Relaxed surfaces of LiTa6O15 (Pmc21)

Miller indices refer to the conventional cell with roughly a = 3.9 Å, b = 9.1 Å, c = 17.0 Å. A slab's termination, or an adsorbate's site, needn't be the most stable one. Unless it was free, the lattice is the bulk crystal's, which may come from another functional.

A (100) slab with C added as an adsorbate (1 C, 4 Li, 60 O and 24 Ta atoms), relaxed in RPBE with the first 50 atoms held:
89
Lattice="9.1204 0 0 0 17.124 0 0 0 22.7209" pbc="T T F"
Li 2.094 1.075 5.093
O 0.669 1.881 5.939
O 7.345 5.099 5.949
O 3.426 0.131 5.957
O 1.878 7.036 5.976
O 2.987 10.659 5.966
Ta 0.448 1.939 7.709
Ta 7.398 5.243 7.674
Ta 1.706 7.173 7.69
Ta 2.885 10.518 7.687
Ta 3.525 17.038 7.73
O 1.126 9.253 7.846
O 7.886 3.133 7.936
O 9.096 6.248 7.926
O 6.101 6.749 7.892
O 3.561 8.495 7.912
O 1.095 11.857 7.858
O 2.88 15.177 7.893
O 7.929 0.586 7.959
O 7.374 9.166 7.951
O 4.997 10.56 8.049
O 9.051 14.784 7.979
O 5.599 17.004 7.992
O 4.167 1.938 8.096
O 5.524 3.96 8.139
O 7.3 11.89 8.113
O 6.053 14.272 8.091
O 1.678 0.475 8.155
O 1.834 3.251 8.178
O 3.033 5.673 8.217
O 3.538 12.568 8.151
Ta 5.503 8.501 8.315
Ta 8.691 10.524 8.328
Ta 6.227 1.915 8.358
Ta 1.634 13.777 8.35
Ta 7.35 15.767 8.359
Ta 5.496 12.48 8.48
Ta 3.581 3.927 8.554
Li 1.444 0.067 10.11
O 0.463 1.818 10.11
O 6.242 1.938 10.11
O 7.499 5.129 10.11
O 1.723 7.211 10.11
O 5.668 8.518 10.11
Li 7.676 8.629 10.11
O 8.658 10.38 10.11
O 2.878 10.5 10.11
O 1.621 13.691 10.11
O 7.397 15.773 10.11
O 3.452 17.08 10.11
Ta 3.632 3.91 11.719
Ta 5.82 12.541 11.689
O 3.609 12.653 11.821
Ta 0.433 1.986 11.888
Ta 7.487 5.221 11.869
Ta 1.782 7.154 11.859
Ta 2.885 10.367 11.88
O 4.986 10.492 11.875
Ta 3.601 17.061 11.906
O 1.817 3.348 12.089
O 5.584 4.018 12.058
O 3.089 5.695 12.136
O 7.464 9.055 12.056
O 7.522 11.888 12.091
O 6.138 14.319 12.085
O 4.117 2.005 12.157
O 0.081 6.196 12.242
O 3.538 8.397 12.22
O 1.745 0.624 12.275
O 6.257 6.63 12.347
O 1.205 9.079 12.297
O 1.287 11.658 12.304
O 9.109 14.886 12.265
O 2.962 15.316 12.304
O 5.546 17.077 12.335
O 7.981 0.744 12.377
O 8.026 3.315 12.367
Ta 5.616 8.493 12.447
Ta 6.226 1.988 12.533
Ta 1.606 13.853 12.485
Ta 8.761 10.44 12.558
Ta 7.388 15.835 12.573
C 4.109 12.036 12.918
O 5.673 8.8 14.209
O 1.696 13.69 14.209
O 6.116 2.138 14.253
O 8.503 10.379 14.322
O 7.299 15.717 14.295
Li 6.961 9.757 15.127

A (100) slab with C added as an adsorbate (1 C, 4 Li, 60 O and 24 Ta atoms), relaxed in RPBE with the first 50 atoms held:
89
Lattice="9.1204 0 0 0 17.124 0 0 0 22.7209" pbc="T T F"
Li 2.094 1.075 5.093
O 0.669 1.881 5.939
O 7.345 5.099 5.949
O 3.426 0.131 5.957
O 1.878 7.036 5.976
O 2.987 10.659 5.966
Ta 0.448 1.939 7.709
Ta 7.398 5.243 7.674
Ta 1.706 7.173 7.69
Ta 2.885 10.518 7.687
Ta 3.525 17.038 7.73
O 1.126 9.253 7.846
O 7.886 3.133 7.936
O 9.096 6.248 7.926
O 6.101 6.749 7.892
O 3.561 8.495 7.912
O 1.095 11.857 7.858
O 2.88 15.177 7.893
O 7.929 0.586 7.959
O 7.374 9.166 7.951
O 4.997 10.56 8.049
O 9.051 14.784 7.979
O 5.599 17.004 7.992
O 4.167 1.938 8.096
O 5.524 3.96 8.139
O 7.3 11.89 8.113
O 6.053 14.272 8.091
O 1.678 0.475 8.155
O 1.834 3.251 8.178
O 3.033 5.673 8.217
O 3.538 12.568 8.151
Ta 5.503 8.501 8.315
Ta 8.691 10.524 8.328
Ta 6.227 1.915 8.358
Ta 1.634 13.777 8.35
Ta 7.35 15.767 8.359
Ta 5.496 12.48 8.48
Ta 3.581 3.927 8.554
Li 1.444 0.067 10.11
O 0.463 1.818 10.11
O 6.242 1.938 10.11
O 7.499 5.129 10.11
O 1.723 7.211 10.11
O 5.668 8.518 10.11
Li 7.676 8.629 10.11
O 8.658 10.38 10.11
O 2.878 10.5 10.11
O 1.621 13.691 10.11
O 7.397 15.773 10.11
O 3.452 17.08 10.11
Ta 5.555 12.48 11.623
Ta 3.628 3.916 11.709
Ta 0.434 1.966 11.891
Ta 7.481 5.205 11.869
Ta 1.769 7.189 11.86
Ta 2.902 10.466 11.859
Ta 3.618 17.078 11.9
O 7.311 11.816 12.029
O 3.573 12.546 11.995
O 6.082 14.235 11.979
O 1.828 3.31 12.114
O 5.584 3.984 12.075
O 3.063 5.711 12.122
O 7.437 9.037 12.079
O 4.941 10.511 12.147
Ta 1.721 13.78 12.116
O 4.136 1.962 12.166
O 0.057 6.211 12.241
O 3.523 8.443 12.224
O 0.039 14.771 12.215
O 1.746 0.582 12.274
O 6.232 6.613 12.328
O 1.202 9.17 12.267
O 1.238 11.733 12.316
O 2.974 15.27 12.267
O 5.562 17.015 12.32
O 7.993 0.674 12.36
O 8.028 3.279 12.363
Ta 6.239 1.944 12.529
Ta 5.581 8.458 12.487
Ta 8.662 10.487 12.506
Ta 7.392 15.731 12.481
O 7.303 15.533 14.202
O 6.144 2.07 14.253
O 5.674 8.672 14.263
O 8.461 10.452 14.288
O 1.787 13.716 14.358
Li 7.043 9.589 15.083
C 1.836 13.629 15.521

A (100) slab (4 Li, 60 O and 24 Ta atoms), relaxed in RPBE with the first 50 atoms held:
88
Lattice="9.1204 0 0 0 17.124 0 0 0 22.7209" pbc="T T F"
Li 2.094 1.075 5.093
O 0.669 1.881 5.939
O 7.345 5.099 5.949
O 3.426 0.131 5.957
O 1.878 7.036 5.976
O 2.987 10.659 5.966
Ta 0.448 1.939 7.709
Ta 7.398 5.243 7.674
Ta 1.706 7.173 7.69
Ta 2.885 10.518 7.687
Ta 3.525 17.038 7.73
O 1.126 9.253 7.846
O 7.886 3.133 7.936
O 9.096 6.248 7.926
O 6.101 6.749 7.892
O 3.561 8.495 7.912
O 1.095 11.857 7.858
O 2.88 15.177 7.893
O 7.929 0.586 7.959
O 7.374 9.166 7.951
O 4.997 10.56 8.049
O 9.051 14.784 7.979
O 5.599 17.004 7.992
O 4.167 1.938 8.096
O 5.524 3.96 8.139
O 7.3 11.89 8.113
O 6.053 14.272 8.091
O 1.678 0.475 8.155
O 1.834 3.251 8.178
O 3.033 5.673 8.217
O 3.538 12.568 8.151
Ta 5.503 8.501 8.315
Ta 8.691 10.524 8.328
Ta 6.227 1.915 8.358
Ta 1.634 13.777 8.35
Ta 7.35 15.767 8.359
Ta 5.496 12.48 8.48
Ta 3.581 3.927 8.554
Li 1.444 0.067 10.11
O 0.463 1.818 10.11
O 6.242 1.938 10.11
O 7.499 5.129 10.11
O 1.723 7.211 10.11
O 5.668 8.518 10.11
Li 7.676 8.629 10.11
O 8.658 10.38 10.11
O 2.878 10.5 10.11
O 1.621 13.691 10.11
O 7.397 15.773 10.11
O 3.452 17.08 10.11
Ta 3.622 3.917 11.741
Ta 5.539 12.489 11.667
Ta 0.427 1.96 11.893
Ta 7.485 5.215 11.871
Ta 1.769 7.205 11.861
Ta 2.893 10.476 11.863
Ta 3.616 17.062 11.906
O 7.284 11.811 12.04
O 6.087 14.235 12.002
O 1.817 3.327 12.111
O 5.578 4.006 12.069
O 3.064 5.708 12.132
O 7.443 9.035 12.065
O 4.952 10.499 12.123
O 3.595 12.521 12.083
O 4.12 1.998 12.171
O 0.067 6.222 12.242
O 3.521 8.441 12.226
O 1.744 0.602 12.268
O 6.238 6.614 12.327
O 1.191 9.146 12.264
O 1.233 11.694 12.284
O 0.023 14.81 12.293
O 3.018 15.31 12.329
O 5.557 17.058 12.311
O 7.992 0.691 12.376
O 8.022 3.294 12.362
Ta 6.232 1.956 12.534
Ta 5.595 8.475 12.489
Ta 8.671 10.501 12.511
Ta 1.721 13.803 12.547
Ta 7.415 15.735 12.531
O 7.242 15.596 14.245
O 6.13 2.098 14.255
O 5.689 8.693 14.262
O 8.448 10.447 14.281
O 1.77 13.662 14.273
Li 7.019 9.643 15.12

A (100) slab with O added as an adsorbate (4 Li, 61 O and 24 Ta atoms), relaxed in RPBE with the first 50 atoms held:
89
Lattice="9.1204 0 0 0 17.124 0 0 0 22.7209" pbc="T T F"
Li 2.094 1.075 5.093
O 0.669 1.881 5.939
O 7.345 5.099 5.949
O 3.426 0.131 5.957
O 1.878 7.036 5.976
O 2.987 10.659 5.966
Ta 0.448 1.939 7.709
Ta 7.398 5.243 7.674
Ta 1.706 7.173 7.69
Ta 2.885 10.518 7.687
Ta 3.525 17.038 7.73
O 1.126 9.253 7.846
O 7.886 3.133 7.936
O 9.096 6.248 7.926
O 6.101 6.749 7.892
O 3.561 8.495 7.912
O 1.095 11.857 7.858
O 2.88 15.177 7.893
O 7.929 0.586 7.959
O 7.374 9.166 7.951
O 4.997 10.56 8.049
O 9.051 14.784 7.979
O 5.599 17.004 7.992
O 4.167 1.938 8.096
O 5.524 3.96 8.139
O 7.3 11.89 8.113
O 6.053 14.272 8.091
O 1.678 0.475 8.155
O 1.834 3.251 8.178
O 3.033 5.673 8.217
O 3.538 12.568 8.151
Ta 5.503 8.501 8.315
Ta 8.691 10.524 8.328
Ta 6.227 1.915 8.358
Ta 1.634 13.777 8.35
Ta 7.35 15.767 8.359
Ta 5.496 12.48 8.48
Ta 3.581 3.927 8.554
Li 1.444 0.067 10.11
O 0.463 1.818 10.11
O 6.242 1.938 10.11
O 7.499 5.129 10.11
O 1.723 7.211 10.11
O 5.668 8.518 10.11
Li 7.676 8.629 10.11
O 8.658 10.38 10.11
O 2.878 10.5 10.11
O 1.621 13.691 10.11
O 7.397 15.773 10.11
O 3.452 17.08 10.11
Ta 3.609 3.921 11.743
Ta 5.576 12.467 11.665
Ta 0.425 1.955 11.894
Ta 7.458 5.201 11.869
Ta 1.721 7.198 11.861
Ta 2.899 10.503 11.86
Ta 3.622 17.071 11.904
O 7.286 11.752 12.003
O 6.116 14.215 11.996
O 1.813 3.326 12.116
O 5.571 4.017 12.07
O 3.031 5.714 12.123
O 7.391 9.032 12.088
O 4.939 10.449 12.121
O 3.622 12.513 12.09
O 4.121 2.006 12.165
O 0.061 6.172 12.208
O 3.486 8.375 12.239
O 1.277 9.217 12.245
O 1.746 0.602 12.266
O 6.22 6.623 12.338
O 1.257 11.727 12.334
O 0.042 14.825 12.306
O 3.044 15.318 12.329
O 5.563 17.062 12.304
O 7.995 0.692 12.376
O 8.012 3.291 12.356
Ta 6.233 1.956 12.532
Ta 5.422 8.418 12.529
Ta 7.42 15.729 12.53
Ta 1.742 13.831 12.57
Ta 8.742 10.567 12.688
O 8.189 8.649 13.288
O 7.236 15.6 14.242
O 6.126 2.102 14.252
O 5.559 8.702 14.28
O 1.808 13.717 14.294
O 8.447 10.963 14.395
Li 7.2 9.525 14.902

A (100) slab with O added as an adsorbate (4 Li, 61 O and 24 Ta atoms), relaxed in RPBE with the first 50 atoms held:
89
Lattice="9.1204 0 0 0 17.124 0 0 0 22.7209" pbc="T T F"
Li 2.094 1.075 5.093
O 0.669 1.881 5.939
O 7.345 5.099 5.949
O 3.426 0.131 5.957
O 1.878 7.036 5.976
O 2.987 10.659 5.966
Ta 0.448 1.939 7.709
Ta 7.398 5.243 7.674
Ta 1.706 7.173 7.69
Ta 2.885 10.518 7.687
Ta 3.525 17.038 7.73
O 1.126 9.253 7.846
O 7.886 3.133 7.936
O 9.096 6.248 7.926
O 6.101 6.749 7.892
O 3.561 8.495 7.912
O 1.095 11.857 7.858
O 2.88 15.177 7.893
O 7.929 0.586 7.959
O 7.374 9.166 7.951
O 4.997 10.56 8.049
O 9.051 14.784 7.979
O 5.599 17.004 7.992
O 4.167 1.938 8.096
O 5.524 3.96 8.139
O 7.3 11.89 8.113
O 6.053 14.272 8.091
O 1.678 0.475 8.155
O 1.834 3.251 8.178
O 3.033 5.673 8.217
O 3.538 12.568 8.151
Ta 5.503 8.501 8.315
Ta 8.691 10.524 8.328
Ta 6.227 1.915 8.358
Ta 1.634 13.777 8.35
Ta 7.35 15.767 8.359
Ta 5.496 12.48 8.48
Ta 3.581 3.927 8.554
Li 1.444 0.067 10.11
O 0.463 1.818 10.11
O 6.242 1.938 10.11
O 7.499 5.129 10.11
O 1.723 7.211 10.11
O 5.668 8.518 10.11
Li 7.676 8.629 10.11
O 8.658 10.38 10.11
O 2.878 10.5 10.11
O 1.621 13.691 10.11
O 7.397 15.773 10.11
O 3.452 17.08 10.11
Ta 3.623 3.919 11.745
Ta 5.536 12.496 11.667
Ta 0.428 1.96 11.894
Ta 7.49 5.213 11.87
Ta 1.767 7.209 11.861
Ta 2.886 10.483 11.862
Ta 3.617 17.064 11.907
O 7.28 11.817 12.04
O 6.085 14.241 12.001
O 1.818 3.328 12.107
O 5.579 4.004 12.075
O 3.063 5.712 12.13
O 7.447 9.044 12.064
O 4.951 10.502 12.095
O 3.594 12.525 12.088
O 4.121 1.998 12.171
O 0.065 6.224 12.239
O 3.508 8.445 12.172
O 1.746 0.603 12.269
O 6.236 6.611 12.278
O 1.186 9.154 12.27
O 1.229 11.704 12.268
O 0.024 14.815 12.29
O 3.019 15.313 12.332
O 5.559 17.058 12.31
O 7.994 0.69 12.376
O 8.022 3.289 12.362
Ta 5.586 8.473 12.367
Ta 6.234 1.956 12.538
Ta 8.673 10.514 12.519
Ta 1.719 13.81 12.548
Ta 7.413 15.739 12.533
O 5.6 8.661 14.179
O 7.243 15.594 14.247
O 6.131 2.092 14.258
O 8.484 10.503 14.288
O 1.761 13.661 14.272
O 5.653 9.04 15.502
Li 7.249 9.988 15.542

A (100) slab with O added as an adsorbate (4 Li, 61 O and 24 Ta atoms), relaxed in RPBE with the first 50 atoms held:
89
Lattice="9.1204 0 0 0 17.124 0 0 0 22.7209" pbc="T T F"
Li 2.094 1.075 5.093
O 0.669 1.881 5.939
O 7.345 5.099 5.949
O 3.426 0.131 5.957
O 1.878 7.036 5.976
O 2.987 10.659 5.966
Ta 0.448 1.939 7.709
Ta 7.398 5.243 7.674
Ta 1.706 7.173 7.69
Ta 2.885 10.518 7.687
Ta 3.525 17.038 7.73
O 1.126 9.253 7.846
O 7.886 3.133 7.936
O 9.096 6.248 7.926
O 6.101 6.749 7.892
O 3.561 8.495 7.912
O 1.095 11.857 7.858
O 2.88 15.177 7.893
O 7.929 0.586 7.959
O 7.374 9.166 7.951
O 4.997 10.56 8.049
O 9.051 14.784 7.979
O 5.599 17.004 7.992
O 4.167 1.938 8.096
O 5.524 3.96 8.139
O 7.3 11.89 8.113
O 6.053 14.272 8.091
O 1.678 0.475 8.155
O 1.834 3.251 8.178
O 3.033 5.673 8.217
O 3.538 12.568 8.151
Ta 5.503 8.501 8.315
Ta 8.691 10.524 8.328
Ta 6.227 1.915 8.358
Ta 1.634 13.777 8.35
Ta 7.35 15.767 8.359
Ta 5.496 12.48 8.48
Ta 3.581 3.927 8.554
Li 1.444 0.067 10.11
O 0.463 1.818 10.11
O 6.242 1.938 10.11
O 7.499 5.129 10.11
O 1.723 7.211 10.11
O 5.668 8.518 10.11
Li 7.676 8.629 10.11
O 8.658 10.38 10.11
O 2.878 10.5 10.11
O 1.621 13.691 10.11
O 7.397 15.773 10.11
O 3.452 17.08 10.11
O 3.554 3.898 10.43
Ta 5.526 12.467 11.658
Ta 0.395 1.901 11.917
Ta 7.475 5.197 11.88
Ta 1.741 7.208 11.88
Ta 2.886 10.461 11.861
Ta 3.621 17.034 11.914
O 7.271 11.792 12.047
O 6.078 14.209 11.984
O 7.435 9.014 12.068
O 4.94 10.477 12.13
O 3.587 12.499 12.082
O 1.719 0.527 12.189
O 0.014 6.218 12.23
O 3.507 8.418 12.193
O 7.968 3.26 12.338
Ta 3.538 3.886 12.268
O 6.192 6.584 12.28
O 1.172 9.122 12.28
O 1.224 11.669 12.289
O 0.021 14.778 12.299
O 3.035 15.282 12.344
O 5.579 17.02 12.304
O 8.007 0.654 12.41
O 4.097 1.9 12.502
O 5.521 3.96 12.493
O 2.915 5.712 12.516
Ta 5.583 8.451 12.47
Ta 8.653 10.49 12.519
Ta 7.402 15.7 12.531
O 1.734 3.205 12.563
Ta 1.72 13.788 12.551
Ta 6.226 1.912 12.687
O 5.677 8.648 14.247
O 7.22 15.536 14.242
O 8.428 10.426 14.288
O 1.772 13.636 14.276
O 6.289 1.907 14.412
Li 6.995 9.61 15.114

A (100) slab with CO added as an adsorbate (1 C, 4 Li, 61 O and 24 Ta atoms), relaxed in RPBE with the first 50 atoms held:
90
Lattice="9.1204 0 0 0 17.124 0 0 0 22.7209" pbc="T T F"
Li 2.094 1.075 5.093
O 0.669 1.881 5.939
O 7.345 5.099 5.949
O 3.426 0.131 5.957
O 1.878 7.036 5.976
O 2.987 10.659 5.966
Ta 0.448 1.939 7.709
Ta 7.398 5.243 7.674
Ta 1.706 7.173 7.69
Ta 2.885 10.518 7.687
Ta 3.525 17.038 7.73
O 1.126 9.253 7.846
O 7.886 3.133 7.936
O 9.096 6.248 7.926
O 6.101 6.749 7.892
O 3.561 8.495 7.912
O 1.095 11.857 7.858
O 2.88 15.177 7.893
O 7.929 0.586 7.959
O 7.374 9.166 7.951
O 4.997 10.56 8.049
O 9.051 14.784 7.979
O 5.599 17.004 7.992
O 4.167 1.938 8.096
O 5.524 3.96 8.139
O 7.3 11.89 8.113
O 6.053 14.272 8.091
O 1.678 0.475 8.155
O 1.834 3.251 8.178
O 3.033 5.673 8.217
O 3.538 12.568 8.151
Ta 5.503 8.501 8.315
Ta 8.691 10.524 8.328
Ta 6.227 1.915 8.358
Ta 1.634 13.777 8.35
Ta 7.35 15.767 8.359
Ta 5.496 12.48 8.48
Ta 3.581 3.927 8.554
Li 1.444 0.067 10.11
O 0.463 1.818 10.11
O 6.242 1.938 10.11
O 7.499 5.129 10.11
O 1.723 7.211 10.11
O 5.668 8.518 10.11
Li 7.676 8.629 10.11
O 8.658 10.38 10.11
O 2.878 10.5 10.11
O 1.621 13.691 10.11
O 7.397 15.773 10.11
O 3.452 17.08 10.11
Ta 3.625 3.917 11.74
Ta 5.54 12.488 11.664
Ta 0.429 1.961 11.893
Ta 7.488 5.216 11.871
Ta 1.772 7.205 11.861
Ta 2.893 10.476 11.863
Ta 3.617 17.062 11.906
O 7.284 11.813 12.041
O 6.088 14.235 12.001
O 1.82 3.326 12.11
O 5.581 4.004 12.07
O 3.068 5.708 12.13
O 7.445 9.034 12.062
O 4.952 10.501 12.124
O 3.596 12.523 12.083
O 4.123 1.996 12.172
O 0.072 6.22 12.242
O 3.522 8.441 12.231
O 1.746 0.602 12.27
O 6.244 6.613 12.335
O 1.193 9.147 12.263
O 1.236 11.694 12.287
O 0.025 14.807 12.295
O 3.019 15.309 12.329
O 5.56 17.056 12.31
O 7.994 0.689 12.376
O 8.024 3.293 12.363
Ta 6.235 1.955 12.534
Ta 5.6 8.478 12.496
Ta 8.67 10.498 12.513
Ta 1.723 13.801 12.547
Ta 7.414 15.733 12.53
O 7.241 15.59 14.244
O 6.133 2.096 14.256
O 5.7 8.708 14.264
O 8.443 10.444 14.279
O 1.776 13.661 14.274
Li 6.973 9.73 15.193
C 6.681 10.761 17.267
O 6.59 11.329 18.245

A (100) slab with CO added as an adsorbate (1 C, 4 Li, 61 O and 24 Ta atoms), relaxed in RPBE with the first 50 atoms held:
90
Lattice="9.1204 0 0 0 17.124 0 0 0 22.7209" pbc="T T F"
Li 2.094 1.075 5.093
O 0.669 1.881 5.939
O 7.345 5.099 5.949
O 3.426 0.131 5.957
O 1.878 7.036 5.976
O 2.987 10.659 5.966
Ta 0.448 1.939 7.709
Ta 7.398 5.243 7.674
Ta 1.706 7.173 7.69
Ta 2.885 10.518 7.687
Ta 3.525 17.038 7.73
O 1.126 9.253 7.846
O 7.886 3.133 7.936
O 9.096 6.248 7.926
O 6.101 6.749 7.892
O 3.561 8.495 7.912
O 1.095 11.857 7.858
O 2.88 15.177 7.893
O 7.929 0.586 7.959
O 7.374 9.166 7.951
O 4.997 10.56 8.049
O 9.051 14.784 7.979
O 5.599 17.004 7.992
O 4.167 1.938 8.096
O 5.524 3.96 8.139
O 7.3 11.89 8.113
O 6.053 14.272 8.091
O 1.678 0.475 8.155
O 1.834 3.251 8.178
O 3.033 5.673 8.217
O 3.538 12.568 8.151
Ta 5.503 8.501 8.315
Ta 8.691 10.524 8.328
Ta 6.227 1.915 8.358
Ta 1.634 13.777 8.35
Ta 7.35 15.767 8.359
Ta 5.496 12.48 8.48
Ta 3.581 3.927 8.554
Li 1.444 0.067 10.11
O 0.463 1.818 10.11
O 6.242 1.938 10.11
O 7.499 5.129 10.11
O 1.723 7.211 10.11
O 5.668 8.518 10.11
Li 7.676 8.629 10.11
O 8.658 10.38 10.11
O 2.878 10.5 10.11
O 1.621 13.691 10.11
O 7.397 15.773 10.11
O 3.452 17.08 10.11
Ta 3.623 3.919 11.74
Ta 5.539 12.491 11.653
Ta 0.428 1.962 11.893
Ta 7.489 5.218 11.871
Ta 1.774 7.209 11.86
Ta 2.894 10.482 11.876
Ta 3.616 17.065 11.906
O 7.286 11.819 12.041
O 6.088 14.238 11.996
O 1.819 3.328 12.108
O 5.58 4.006 12.071
O 3.067 5.708 12.133
O 7.443 9.039 12.061
O 4.965 10.502 12.093
O 3.599 12.534 12.061
O 4.123 1.998 12.173
O 0.07 6.222 12.243
O 3.527 8.432 12.216
O 1.215 11.712 12.235
O 1.745 0.605 12.27
O 6.243 6.618 12.326
O 1.188 9.146 12.251
O 0.024 14.817 12.291
O 3.015 15.313 12.327
O 5.559 17.058 12.31
O 7.992 0.693 12.376
O 8.024 3.296 12.363
Ta 6.234 1.959 12.535
Ta 5.595 8.48 12.474
Ta 8.676 10.509 12.49
Ta 1.716 13.806 12.524
Ta 7.408 15.737 12.528
O 1.78 13.625 14.25
O 7.238 15.595 14.243
O 6.132 2.099 14.256
O 5.686 8.709 14.251
O 8.486 10.446 14.269
C 2.94 10.648 14.62
Li 7.066 9.608 15.084
O 2.98 10.712 15.751

A (100) slab with CO added as an adsorbate (1 C, 4 Li, 61 O and 24 Ta atoms), relaxed in RPBE with the first 50 atoms held:
90
Lattice="9.1204 0 0 0 17.124 0 0 0 22.7209" pbc="T T F"
Li 2.094 1.075 5.093
O 0.669 1.881 5.939
O 7.345 5.099 5.949
O 3.426 0.131 5.957
O 1.878 7.036 5.976
O 2.987 10.659 5.966
Ta 0.448 1.939 7.709
Ta 7.398 5.243 7.674
Ta 1.706 7.173 7.69
Ta 2.885 10.518 7.687
Ta 3.525 17.038 7.73
O 1.126 9.253 7.846
O 7.886 3.133 7.936
O 9.096 6.248 7.926
O 6.101 6.749 7.892
O 3.561 8.495 7.912
O 1.095 11.857 7.858
O 2.88 15.177 7.893
O 7.929 0.586 7.959
O 7.374 9.166 7.951
O 4.997 10.56 8.049
O 9.051 14.784 7.979
O 5.599 17.004 7.992
O 4.167 1.938 8.096
O 5.524 3.96 8.139
O 7.3 11.89 8.113
O 6.053 14.272 8.091
O 1.678 0.475 8.155
O 1.834 3.251 8.178
O 3.033 5.673 8.217
O 3.538 12.568 8.151
Ta 5.503 8.501 8.315
Ta 8.691 10.524 8.328
Ta 6.227 1.915 8.358
Ta 1.634 13.777 8.35
Ta 7.35 15.767 8.359
Ta 5.496 12.48 8.48
Ta 3.581 3.927 8.554
Li 1.444 0.067 10.11
O 0.463 1.818 10.11
O 6.242 1.938 10.11
O 7.499 5.129 10.11
O 1.723 7.211 10.11
O 5.668 8.518 10.11
Li 7.676 8.629 10.11
O 8.658 10.38 10.11
O 2.878 10.5 10.11
O 1.621 13.691 10.11
O 7.397 15.773 10.11
O 3.452 17.08 10.11
Ta 5.554 12.482 11.606
Ta 3.624 3.922 11.696
Ta 0.432 1.969 11.889
Ta 7.479 5.206 11.868
Ta 1.768 7.191 11.859
Ta 2.901 10.475 11.859
Ta 3.616 17.088 11.899
O 7.315 11.825 12.021
O 3.564 12.556 11.984
O 6.081 14.236 11.985
O 1.829 3.306 12.119
O 5.577 3.974 12.078
O 3.06 5.718 12.121
O 7.432 9.047 12.092
O 4.936 10.519 12.147
Ta 1.724 13.787 12.066
O 4.137 1.941 12.164
O 0.05 6.213 12.241
O 3.518 8.452 12.226
O 0.04 14.749 12.205
O 1.743 0.574 12.271
O 6.228 6.617 12.326
O 1.201 9.192 12.265
O 1.235 11.766 12.344
O 2.951 15.259 12.313
O 5.562 16.995 12.328
O 7.992 0.668 12.354
O 8.026 3.274 12.363
Ta 6.238 1.937 12.523
Ta 5.573 8.456 12.483
Ta 8.658 10.497 12.501
Ta 7.384 15.729 12.471
O 6.147 2.057 14.249
O 7.348 15.517 14.199
O 5.663 8.669 14.263
O 8.467 10.481 14.29
O 1.579 13.763 14.571
Li 7.057 9.57 15.043
C 0.855 13.664 15.501
O 0.187 13.557 16.449

A (010) slab (4 Li, 60 O and 24 Ta atoms), relaxed in r2SCAN:
88
Lattice="3.8613 0 0 0 16.8506 0 0 0 36.1908" pbc="T T F"
O 0 6.488 7.316
Ta 1.931 6.533 7.848
O 1.931 4.586 8.244
O 1.931 8.421 8.175
O 1.931 6.509 9.742
Ta 1.931 4.407 10.138
Ta 1.931 8.717 10.102
O 0 8.541 10.266
O 1.931 2.62 10.538
O 1.931 10.547 10.486
O 1.931 5.08 11.915
O 0 1.461 11.954
O 1.931 8.125 12.026
O 0 11.505 12.033
Ta 1.931 1.438 12.179
Ta 1.931 11.568 12.166
Li 0 8.472 12.271
O 1.931 13.451 12.408
O 1.931 16.417 12.393
O 0 6.683 13.101
Ta 1.931 6.519 13.212
Ta 1.931 14.914 13.649
O 1.931 10.582 13.743
O 1.931 2.292 13.815
O 0 15.043 13.82
O 1.931 5.324 14.79
O 1.931 7.787 14.816
Li 0 16.631 14.943
O 1.931 16.37 15.135
O 1.931 13.643 15.237
O 0 3.448 15.332
O 0 9.697 15.42
Ta 1.931 3.379 15.483
Ta 1.931 9.696 15.493
O 0 6.528 16.493
Ta 1.931 6.554 16.498
O 1.931 1.946 16.711
O 1.931 11.227 16.696
O 0 16.841 16.884
Ta 1.931 0.075 17.006
Ta 1.931 13.066 16.988
O 1.931 4.562 17.176
O 1.931 8.518 17.167
O 1.931 14.947 17.613
O 1.931 6.522 18.578
O 1.931 0.093 19.024
O 1.931 12.987 19.015
Ta 1.931 4.64 19.203
Ta 1.931 8.501 19.184
O 0 8.415 19.307
O 1.931 2.802 19.495
O 1.931 10.371 19.48
O 0 14.953 19.698
Ta 1.931 14.979 19.693
Ta 1.931 1.27 20.698
Ta 1.931 11.805 20.708
O 0 1.272 20.771
O 0 11.873 20.859
O 1.931 5.218 20.954
O 1.931 7.945 21.055
Li 0 8.206 21.248
O 1.931 13.75 21.401
O 1.931 16.213 21.374
O 1.931 2.157 22.448
O 0 6.617 22.371
O 1.931 10.717 22.376
Ta 1.931 6.489 22.542
Ta 1.931 14.944 22.979
O 0 15.108 23.09
O 1.931 5.026 23.783
O 1.931 7.992 23.798
Li 0 0.047 23.919
Ta 1.931 3.143 24.024
Ta 1.931 9.863 24.012
O 0 3.08 24.157
O 0 9.887 24.237
O 1.931 16.55 24.164
O 1.931 13.505 24.276
O 1.931 2.122 25.705
O 1.931 11.045 25.653
O 0 0.115 25.925
Ta 1.931 0.292 26.089
Ta 1.931 12.832 26.053
O 1.931 14.935 26.449
O 1.931 13.011 27.947
O 1.931 16.846 28.016
Ta 1.931 14.958 28.343
O 0 14.914 28.875
